Relaxed surfaces of Ru2Os2B3 (R3m)

Miller indices refer to the conventional cell with roughly a = 2.8 Å, c = 32.2 Å. A slab's termination, or an adsorbate's site, needn't be the most stable one. Unless it was free, the lattice is the bulk crystal's, which may come from another functional.

A (0001) slab (3 B, 2 Os and 2 Ru atoms), relaxed in RPBE:
7
Lattice="2.8705 0 0 -1.4353 2.4859 0 0 0 23.0227" pbc="T T F"
Os 0 0 7.258
B 0 1.657 8.573
Ru 0 0 10.101
B 0 1.657 11.523
Ru 0 0 12.945
B 0 1.657 14.473
Os 0 0 15.787

A (0001) slab with N added as an adsorbate (9 B, 1 N, 6 Os and 6 Ru atoms), relaxed in RPBE with the first 12 atoms held:
22
Lattice="0 4.9719 0 -4.3058 2.4859 0 0 0 23.0227" pbc="T T F"
Os 0 0 6.008
Os -1.435 2.486 6.008
Os -2.871 4.972 6.008
B -2.871 1.657 7.323
B 0 1.657 7.323
B -1.435 4.143 7.323
Ru 0 0 8.851
Ru -1.435 2.486 8.851
Ru -2.871 4.972 8.851
B -2.871 1.657 10.273
B 0 1.657 10.273
B -1.435 4.143 10.273
Ru -4.29 2.495 11.706
Ru -1.435 2.467 11.706
Ru -2.887 4.981 11.706
B -1.435 4.143 13.119
B -2.871 1.657 13.229
B 0 1.657 13.229
Os -1.435 2.532 14.572
Os -2.83 4.949 14.572
Os -0.04 4.949 14.572
N -1.435 4.143 15.746

A (0001) slab with N added as an adsorbate (9 B, 1 N, 6 Os and 6 Ru atoms), relaxed in RPBE with the first 12 atoms held:
22
Lattice="0 4.9719 0 -4.3058 2.4859 0 0 0 23.0227" pbc="T T F"
Os 0 0 6.008
Os -1.435 2.486 6.008
Os -2.871 4.972 6.008
B -2.871 1.657 7.323
B 0 1.657 7.323
B -1.435 4.143 7.323
Ru 0 0 8.851
Ru -1.435 2.486 8.851
Ru -2.871 4.972 8.851
B -2.871 1.657 10.273
B 0 1.657 10.273
B -1.435 4.143 10.273
Ru -1.428 2.493 11.716
Ru -2.88 4.975 11.716
Ru -4.304 7.448 11.716
B -2.835 1.741 13.174
B -4.251 4.071 13.174
B -1.525 4.132 13.174
Os -1.219 2.387 14.591
Os -0.194 4.834 14.591
Os -2.893 5.209 14.591
N -1.435 0.829 15.82

A (0001) slab with O added as an adsorbate (9 B, 1 O, 6 Os and 6 Ru atoms), relaxed in RPBE with the first 12 atoms held:
22
Lattice="0 4.9719 0 -4.3058 2.4859 0 0 0 23.0227" pbc="T T F"
Os 0 0 6.008
Os -1.435 2.486 6.008
Os -2.871 4.972 6.008
B -2.871 1.657 7.323
B 0 1.657 7.323
B -1.435 4.143 7.323
Ru 0 0 8.851
Ru -1.435 2.486 8.851
Ru -2.871 4.972 8.851
B -2.871 1.657 10.273
B 0 1.657 10.273
B -1.435 4.143 10.273
Ru -4.29 2.495 11.703
Ru -1.435 2.468 11.703
Ru -2.886 4.981 11.703
B -1.435 4.143 13.125
B -2.871 1.657 13.241
B 0 1.658 13.241
Os -1.436 2.525 14.559
Os -2.837 4.952 14.559
Os -0.034 4.953 14.559
O -1.435 4.143 15.868

A (0001) slab with O added as an adsorbate (9 B, 1 O, 6 Os and 6 Ru atoms), relaxed in RPBE with the first 12 atoms held:
22
Lattice="0 4.9719 0 -4.3058 2.4859 0 0 0 23.0227" pbc="T T F"
Os 0 0 6.008
Os -1.435 2.486 6.008
Os -2.871 4.972 6.008
B -2.871 1.657 7.323
B 0 1.657 7.323
B -1.435 4.143 7.323
Ru 0 0 8.851
Ru -1.435 2.486 8.851
Ru -2.871 4.972 8.851
B -2.871 1.657 10.273
B 0 1.657 10.273
B -1.435 4.143 10.273
Ru -1.43 2.497 11.708
Ru -2.883 4.971 11.708
Ru -4.299 7.447 11.708
B -2.855 1.718 13.19
B -4.261 4.1 13.19
B -1.495 4.126 13.19
Os -1.289 2.399 14.568
Os -0.148 4.888 14.568
Os -2.869 5.142 14.568
O -1.435 0.829 15.943
